Relaxed surfaces of CNi8 (C2/m)

Miller indices refer to the conventional cell with roughly a = 7.0 Å, b = 7.0 Å, c = 14.3 Å, beta = 90.3°. A slab's termination, or an adsorbate's site, needn't be the most stable one. Unless it was free, the lattice is the bulk crystal's, which may come from another functional.

A (001) slab (4 C and 32 Ni atoms, net moment 14 μB), relaxed in PBEsol:
36
Lattice="4.9787 0 0 0.0372 4.9786 0 0 0 26.991" pbc="T T F"
C 4.068 1.567 7.183
C 1.597 4.056 7.183
Ni 3.126 0.008 7.366
Ni 0.644 0.639 7.364
Ni 2.512 2.493 7.362
Ni 0.031 3.126 7.366
Ni 4.068 1.568 9.143
Ni 1.599 4.056 9.143
Ni 1.579 1.567 9.343
Ni 4.088 4.058 9.345
Ni 0.322 0.319 10.948
Ni 2.838 2.817 10.947
Ni 2.811 0.328 10.952
Ni 0.349 2.808 10.952
Ni 1.581 1.569 12.645
Ni 4.07 1.568 12.646
Ni 1.598 4.059 12.646
Ni 4.088 4.057 12.644
Ni 0.327 0.325 14.347
Ni 2.817 0.324 14.345
Ni 0.345 2.814 14.345
Ni 2.834 2.813 14.346
Ni 1.577 1.565 16.044
Ni 4.066 1.574 16.039
Ni 1.604 4.054 16.039
Ni 4.093 4.063 16.043
Ni 0.327 0.325 17.646
Ni 2.836 2.815 17.648
Ni 2.816 0.326 17.848
Ni 0.347 2.814 17.848
Ni 4.384 1.256 19.625
Ni 1.903 1.889 19.629
Ni 3.771 3.743 19.627
Ni 1.289 4.374 19.625
C 2.818 0.326 19.808
C 0.347 2.815 19.808
